Relaxed structures from a DFT study of a free-standing (-101) film of 8 cation layers cut from monoclinic (P21/c) ZrO2; with 3 × (O replaced by NH) on each face per 35 Å² cell

They can include metastable forms, forms that only their symmetry keeps from distorting, and reference structures, such as a clean host or a free molecule. Many lattices were held, and may come from another functional. Learned potentials proposed many of the starting structures, and made any amorphous part.

A film (6 H, 6 N, 26 O and 16 Zr atoms), relaxed in r2SCAN+rVV10:
54
Lattice="5.2336 0 0 0 6.7597 0 0 0 31.8" pbc="T T F"
H 2.249 4.494 7.021
H 0.889 4.433 7.935
H 4.805 1.166 8.028
N 1.907 4.462 7.981
N 4.113 1.131 8.773
O 1.577 1.047 8.951
Zr 2.815 2.782 9.294
O 4.106 4.444 9.306
Zr 2.803 6.166 9.282
O 1.121 3.05 10.355
Zr 0.272 1.07 10.568
N 1.359 5.909 10.768
O 3.956 6.388 11.051
O 3.845 2.56 11.197
Zr 5.095 4.478 11.166
O 1.482 1.302 12.28
Zr 2.381 6.153 12.65
O 1.302 4.178 12.869
O 3.907 4.549 12.947
Zr 2.791 2.644 13.13
O 3.714 0.797 13.518
O 1.043 6.296 14.228
Zr 0.19 4.389 14.676
O 1.29 2.418 14.831
O 3.92 2.868 14.975
Zr 5.006 0.903 15.126
O 4.123 5.756 15.552
O 1.506 4.528 16.248
Zr 2.389 2.622 16.674
O 1.303 0.657 16.825
O 3.907 1.107 16.969
Zr 2.808 5.896 17.123
O 3.661 3.989 17.572
O 1.1 2.727 18.283
Zr 0.176 0.88 18.671
O 1.293 5.735 18.854
O 3.921 6.106 18.93
Zr 5 4.131 19.149
O 4.103 2.223 19.52
O 1.233 0.966 20.601
Zr 2.483 5.808 20.634
O 1.344 3.898 20.75
N 3.98 4.375 21.033
Zr 2.893 2.457 21.232
O 3.744 0.475 21.442
Zr 0.203 0.742 22.506
Zr 0.192 4.117 22.518
O 1.494 5.841 22.493
O 4.198 2.479 22.849
N 1.501 2.391 23.027
H 2.192 2.357 23.773
N 4.53 5.824 23.819
H 3.511 5.852 23.866
H 4.873 5.792 24.779

A film (6 H, 6 N, 26 O and 16 Zr atoms), relaxed in r2SCAN+rVV10:
54
Lattice="5.2336 0 0 0 6.7597 0 0 0 31.8" pbc="T T F"
H 2.247 4.495 7.016
H 0.889 4.433 7.933
H 4.805 1.166 8.022
N 1.907 4.462 7.977
N 4.114 1.132 8.768
O 1.578 1.048 8.945
Zr 2.816 2.783 9.289
O 4.107 4.445 9.301
Zr 2.804 6.167 9.278
O 1.121 3.052 10.349
Zr 0.273 1.071 10.561
N 1.359 5.91 10.763
O 3.957 6.389 11.047
O 3.846 2.561 11.193
Zr 5.095 4.479 11.162
O 1.484 1.304 12.273
Zr 2.379 6.154 12.645
O 1.302 4.18 12.863
O 3.906 4.55 12.943
Zr 2.79 2.645 13.125
O 3.711 0.798 13.517
O 1.038 6.299 14.217
Zr 0.19 4.391 14.67
O 1.288 2.418 14.823
O 3.919 2.869 14.973
Zr 5.005 0.904 15.123
O 4.129 5.757 15.555
O 1.517 4.532 16.23
Zr 2.389 2.625 16.665
O 1.304 0.661 16.816
O 3.903 1.109 16.968
Zr 2.808 5.899 17.122
O 3.656 3.99 17.577
O 1.086 2.734 18.263
Zr 0.179 0.881 18.664
O 1.29 5.732 18.826
O 3.92 6.109 18.939
Zr 5.004 4.137 19.146
O 4.105 2.231 19.536
O 1.25 0.944 20.556
Zr 2.462 5.819 20.626
O 1.365 3.933 20.718
N 3.99 4.369 21.05
Zr 2.882 2.477 21.227
O 3.746 0.498 21.447
Zr 0.177 0.766 22.505
Zr 0.174 4.122 22.522
O 1.481 5.854 22.488
O 1.437 2.388 22.804
N 4.153 2.507 23.121
H 3.327 2.402 23.702
N 4.545 5.846 23.834
H 3.529 5.864 23.918
H 4.913 5.805 24.784

A film (6 H, 6 N, 26 O and 16 Zr atoms), relaxed in r2SCAN+rVV10:
54
Lattice="5.2336 0 0 0 6.7597 0 0 0 31.8" pbc="T T F"
H 2.299 4.477 7.011
H 0.921 4.416 7.887
N 1.937 4.435 7.963
H 0.722 1.118 8.096
N 1.552 1.014 8.674
O 4.068 1.129 8.991
Zr 2.809 2.753 9.289
O 4.111 4.427 9.306
Zr 2.803 6.157 9.274
O 1.143 3.024 10.344
Zr 0.281 1.046 10.567
N 1.386 5.913 10.745
O 3.995 6.349 11.079
O 3.882 2.577 11.238
Zr 5.092 4.463 11.169
O 1.506 1.291 12.256
Zr 2.403 6.143 12.648
O 1.321 4.172 12.852
O 3.923 4.548 12.97
Zr 2.813 2.638 13.131
O 3.716 0.786 13.536
O 1.052 6.293 14.211
Zr 0.21 4.383 14.67
O 1.304 2.412 14.823
O 3.939 2.86 14.981
Zr 5.024 0.896 15.133
O 4.159 5.747 15.572
O 1.542 4.527 16.227
Zr 2.407 2.619 16.667
O 1.323 0.655 16.818
O 3.92 1.103 16.976
Zr 2.827 5.892 17.129
O 3.669 3.982 17.588
O 1.1 2.729 18.263
Zr 0.196 0.876 18.668
O 1.306 5.726 18.829
O 3.937 6.103 18.946
Zr 5.019 4.13 19.151
O 4.124 2.224 19.544
O 1.266 0.938 20.56
Zr 2.476 5.813 20.63
O 1.379 3.926 20.721
N 4.003 4.362 21.055
Zr 2.897 2.47 21.232
O 3.76 0.491 21.453
Zr 0.191 0.76 22.51
Zr 0.187 4.115 22.526
O 1.494 5.847 22.492
O 1.45 2.382 22.808
N 4.167 2.501 23.126
H 3.338 2.397 23.705
N 4.557 5.84 23.838
H 3.541 5.86 23.918
H 4.922 5.799 24.789
